Computed properties of CrMo2VC2 (P63/mmc)

CrMo2VC2 was derived from TaMo2AlC2 (P63/mmc; itself a constructed crystal) by replacing Ta by Cr, then replacing Al by V.

We optimised the atoms and lattice with plane-wave r2SCAN in VASP, keeping the symmetry. We then ran optB88-vdW+SOC (VASP) on the result. For comparison we relaxed it with PBEsol (VASP).

Computing times, on virtual CPUs of a shared Intel Xeon server
Method | k-points | One run
r2SCAN (VASP) | 13×13×2 | not given
r2SCAN (GPAW) | 13×13×2 | 6.5 min on 8 CPUs
PBEsol (VASP) | 13×13×2 | not given
optB88-vdW+SOC (VASP) | 13×13×2 | not given
MGGAC (VASP) | 13×13×2 | not given
SCAN (VASP) | 13×13×2 | not given
PBEsol+DMFT (w2dynamics) | 16×16×2 | not given
One run is the wall time to compute the 12-atom cell from scratch, at fixed geometry with those k-points, plus any analysis of its bands, orbitals and charges, which differs between methods. DMFT's k-points and times are for primitive cells, which can have fewer atoms, and one run covers its bands and all the iterations of its loop.

A machine-learned potential finds that this structure, once disturbed, distorts and gains at least 45 meV per atom. r2SCAN tends to overstate a metal's moments. The formation energy's elemental references include diamond-cubic C. The density of states is a broadened average over interpolated bands, and can be 20% or more from the value at the Fermi level itself. The spins were started parallel, and another order may lie lower.

{"space_group": "P63/mmc (No. 194)", "abc_angstrom": [2.99, 2.99, 18.379], "angles": [90, 90, 120], "sites": [["C", "4f", 0.6667, 0.3333, 0.0652], ["V", "2b", 0, 0, 0.25], ["Mo", "4f", 0.3333, 0.6667, 0.1292], ["Cr", "2a", 0, 0, 0]]}

Formation energy (eV/atom): r2SCAN gives 0.043, PBEsol gives 0.075
Spin moment per atom (μB): r2SCAN gives 0.51, PBEsol gives 0.20, optB88-vdW+SOC gives 0.39
Volume per atom (Å³): r2SCAN gives 11.86, PBEsol gives 11.30
Density of states within 0.4 eV of E_F (states/eV per atom): r2SCAN gives 0.71, PBEsol gives 0.99, optB88-vdW+SOC gives 0.97

It has no band gap in r2SCAN, and the states at the Fermi level are mainly Mo d, V d and Cr d. Dynamical mean-field theory (PBEsol+DMFT in w2dynamics; U = 4.5 eV and J = 0.7 eV on Cr d; U = 3.2 eV and J = 0.53 eV on Mo d; U = 4.9 eV and J = 0.64 eV on V d) describes the paramagnet at 600 K. Such results depend on U and J. The paramagnet is a metal whose quasiparticles are damped, so its mass enhancement is rough. It has a mass enhancement of 1.8 and unscreened d moments of up to 1.1 μB.

At 0 K, the machine-learned potential SevenNet-l3i5 finds it unstable, with imaginary vibration in a supercell of 48 atoms (down to 93i cm⁻¹). In r2SCAN it is unstable against its elements.